Relaxed structures from a DFT study of a free-standing (101) film of 12 cation layers cut from polar orthorhombic (Pca21) Hf0.5Zr0.5O2; polar axis c, Hf and Zr in alternate planes, with 3 H2O taken up on each face and 1 × (H⁺ taken off on the positive face and H⁺ added on the negative face) per 37 Å² cell

They can include metastable forms, forms that only their symmetry keeps from distorting, and reference structures, such as a clean host or a free molecule. Many lattices were held, and may come from another functional. Learned potentials proposed many of the starting structures, and made any amorphous part.

A film (12 H, 12 Hf, 54 O and 12 Zr atoms), relaxed in r2SCAN+rVV10:
90
Lattice="5.0387 0 0 0 7.3042 0 0 0 39.3" pbc="T T F"
H 0.579 4.239 7.017
H 0.454 0.198 7.326
H 1.253 6.127 7.549
O 1.211 4.643 7.617
O 1.277 7.158 7.69
H 4.173 1.669 8.725
H 3.349 5.941 8.928
O 4.326 0.894 9.28
O 2.004 2.189 9.591
Zr 1.19 4.08 9.648
O 2.648 5.842 9.581
O 4.38 3.529 9.78
Hf 1.253 0.327 9.889
O 0.302 5.926 10.507
Zr 3.632 2.211 11.205
O 2.649 0.189 11.484
O 2.245 3.968 11.463
O 0.377 1.292 11.591
Hf 3.668 5.562 11.617
O 4.642 3.926 12.407
Zr 1.34 0.329 13.211
O 2.759 2.062 13.215
O 2.298 5.613 13.343
O 4.629 6.573 13.251
Hf 1.35 3.698 13.422
O 0.412 2.015 14.241
Zr 3.698 5.722 14.982
O 2.326 0.183 15.077
O 0.399 4.681 15.1
Hf 3.686 1.832 15.212
O 2.732 3.714 15.156
O 4.684 0.101 15.961
Zr 1.344 3.828 16.803
O 4.647 2.773 16.909
O 2.729 5.594 16.884
O 2.315 1.822 16.976
Hf 1.357 7.236 17.038
O 0.366 5.518 17.791
Zr 3.697 1.941 18.618
O 0.387 0.87 18.716
O 2.315 3.705 18.703
O 2.729 7.234 18.797
Hf 3.685 5.346 18.851
O 4.678 3.626 19.604
Zr 1.344 0.048 20.435
O 2.723 1.814 20.519
O 4.655 6.282 20.535
O 2.314 5.344 20.614
Hf 1.357 3.456 20.669
O 0.359 1.732 21.41
Zr 3.7 5.46 22.251
O 2.319 7.228 22.336
O 2.729 3.451 22.431
O 0.388 4.388 22.353
Hf 3.685 1.563 22.48
O 4.683 7.147 23.231
Zr 1.348 3.572 24.072
O 2.725 5.335 24.149
O 2.307 1.566 24.245
O 4.659 2.493 24.162
Hf 1.362 6.977 24.301
O 0.361 5.255 25.042
Zr 3.702 1.688 25.871
O 0.376 0.585 25.995
O 2.334 3.452 25.97
Hf 3.689 5.083 26.113
O 2.741 6.98 26.051
O 4.7 3.357 26.861
O 2.665 1.546 27.742
Zr 1.346 7.087 27.695
O 2.254 5.135 27.825
O 4.639 5.982 27.835
Hf 1.381 3.211 27.969
O 0.341 1.48 28.731
O 2.889 3.275 29.541
Zr 3.608 5.247 29.491
O 0.435 4.22 29.633
O 2.369 7.013 29.592
Hf 3.625 1.339 29.666
H 0.692 3.819 30.498
H 0.593 6.899 30.503
O 4.661 6.896 30.556
O 3.457 1.883 31.694
O 3.477 4.725 31.737
H 3.437 3.753 31.868
H 0.172 2.461 32.045
H 1.742 2.535 31.969
O 0.929 3.074 32.051
H 4.257 5.045 32.204
H 3.585 1.13 32.283

A film (12 H, 12 Hf, 54 O and 12 Zr atoms), relaxed in r2SCAN+rVV10:
90
Lattice="5.0387 0 0 0 7.3042 0 0 0 39.1" pbc="T T F"
H 1.381 0.67 6.994
H 1.551 5.266 7.153
O 1.443 4.382 7.536
O 1.658 0.02 7.644
H 3.851 0.773 8.342
H 4.08 3.047 8.595
H 3.294 5.838 8.697
O 4.358 0.898 9.153
O 4.317 3.511 9.408
O 2.021 2.179 9.546
Zr 1.294 4.097 9.474
O 2.716 5.813 9.467
Hf 1.257 0.27 9.622
O 0.337 5.843 10.306
Zr 3.62 2.152 11.039
O 2.645 0.169 11.321
O 2.353 3.987 11.308
O 0.339 1.221 11.405
Hf 3.705 5.593 11.454
O 4.751 3.863 12.042
Zr 1.34 0.324 13.012
O 2.764 2.061 13.03
O 4.659 6.524 13.092
Hf 1.365 3.695 13.215
O 2.322 5.601 13.19
O 0.404 2.014 14.037
Zr 3.696 5.717 14.826
O 2.327 0.187 14.898
O 0.384 4.644 14.896
Hf 3.691 1.828 15.035
O 2.735 3.703 14.982
O 4.685 0.099 15.785
Zr 1.34 3.819 16.614
O 4.649 2.759 16.732
O 2.715 5.588 16.709
O 2.314 1.817 16.803
Hf 1.356 7.235 16.859
O 0.35 5.507 17.594
Zr 3.694 1.933 18.441
O 0.383 0.859 18.54
O 2.31 3.699 18.523
O 2.725 7.225 18.621
Hf 3.681 5.336 18.673
O 4.675 3.618 19.426
Zr 1.342 0.039 20.258
O 2.72 1.805 20.341
O 2.311 5.334 20.438
O 4.654 6.269 20.356
Hf 1.355 3.447 20.49
O 0.356 1.722 21.233
Zr 3.698 5.45 22.074
O 0.385 4.377 22.176
O 2.317 7.218 22.159
Hf 3.682 1.553 22.303
O 2.726 3.441 22.254
O 4.681 7.136 23.053
Zr 1.346 3.561 23.895
O 4.656 2.482 23.986
O 2.722 5.324 23.972
O 2.305 1.555 24.069
Hf 1.359 6.966 24.125
O 0.358 5.243 24.866
Zr 3.699 1.677 25.695
O 0.372 0.572 25.819
O 2.331 3.441 25.794
Hf 3.686 5.071 25.937
O 2.738 6.968 25.875
O 4.697 3.345 26.685
Zr 1.343 7.075 27.52
O 2.661 1.534 27.566
O 2.25 5.123 27.651
O 4.636 5.968 27.66
Hf 1.378 3.199 27.794
O 0.337 1.467 28.553
Zr 3.605 5.233 29.317
O 2.886 3.262 29.366
O 2.366 7 29.417
Hf 3.622 1.326 29.49
O 0.432 4.205 29.461
H 0.689 3.806 30.325
H 0.591 6.886 30.325
O 4.659 6.884 30.378
O 3.455 1.869 31.517
O 3.474 4.712 31.563
H 3.433 3.739 31.692
H 1.739 2.52 31.799
H 0.169 2.448 31.873
O 0.927 3.06 31.884
H 4.256 5.029 32.03
H 3.584 1.117 32.106

A film (12 H, 12 Hf, 54 O and 12 Zr atoms), relaxed in r2SCAN+rVV10:
90
Lattice="5.0387 0 0 0 7.3042 0 0 0 39.2" pbc="T T F"
H 0.572 4.241 7.002
H 0.442 0.202 7.314
H 1.243 6.132 7.534
O 1.202 4.647 7.603
O 1.266 7.163 7.676
H 4.169 1.676 8.712
H 3.343 5.943 8.913
O 4.32 0.901 9.266
O 1.998 2.193 9.578
Zr 1.185 4.085 9.634
O 2.641 5.846 9.566
O 4.374 3.534 9.767
Hf 1.247 0.331 9.875
O 0.296 5.93 10.492
Zr 3.627 2.216 11.191
O 2.24 3.972 11.449
O 2.644 0.192 11.471
O 0.371 1.294 11.578
Hf 3.663 5.566 11.604
O 4.638 3.93 12.394
Zr 1.336 0.332 13.199
O 2.755 2.066 13.203
O 4.626 6.575 13.238
O 2.294 5.617 13.331
Hf 1.345 3.702 13.409
O 0.407 2.018 14.228
Zr 3.696 5.725 14.971
O 2.324 0.187 15.066
O 2.729 3.717 15.146
O 0.396 4.683 15.09
Hf 3.683 1.835 15.202
O 4.684 0.103 15.949
Zr 1.342 3.831 16.795
O 4.646 2.775 16.901
O 2.727 5.598 16.875
O 2.314 1.825 16.969
Hf 1.355 7.238 17.029
O 0.364 5.521 17.784
Zr 3.696 1.943 18.612
O 0.386 0.872 18.71
O 2.315 3.709 18.697
Hf 3.684 5.349 18.845
O 2.727 7.237 18.791
O 4.678 3.628 19.598
Zr 1.344 0.051 20.43
O 2.722 1.817 20.514
O 4.655 6.285 20.531
O 2.314 5.346 20.611
Hf 1.357 3.459 20.665
O 0.358 1.735 21.407
Zr 3.699 5.463 22.248
O 2.319 7.232 22.333
O 2.729 3.453 22.43
O 0.388 4.39 22.351
Hf 3.686 1.566 22.479
O 4.685 7.149 23.23
Zr 1.349 3.575 24.071
O 2.725 5.339 24.148
O 2.309 1.566 24.249
O 4.659 2.497 24.164
Hf 1.361 6.978 24.302
O 0.36 5.255 25.044
Zr 3.702 1.689 25.874
O 0.374 0.585 25.996
O 2.334 3.46 25.972
Hf 3.694 5.085 26.119
O 2.739 6.975 26.06
O 4.7 3.355 26.871
O 2.666 1.557 27.738
Zr 1.345 7.089 27.702
O 2.253 5.126 27.846
O 4.642 5.974 27.841
Hf 1.383 3.202 27.97
O 0.345 1.468 28.727
Zr 3.589 5.232 29.501
O 2.867 3.263 29.578
O 2.376 7.03 29.586
Hf 3.644 1.344 29.681
O 0.402 4.179 29.656
H 0.711 3.794 30.497
H 0.597 6.841 30.492
O 4.667 6.848 30.551
O 3.649 1.81 31.711
O 2.938 5.025 31.682
H 2.216 4.408 31.945
H 1.895 2.416 32.045
H 0.302 2.638 32.14
H 3.927 1.011 32.173
O 1.178 3.077 32.157
H 2.878 5.833 32.198
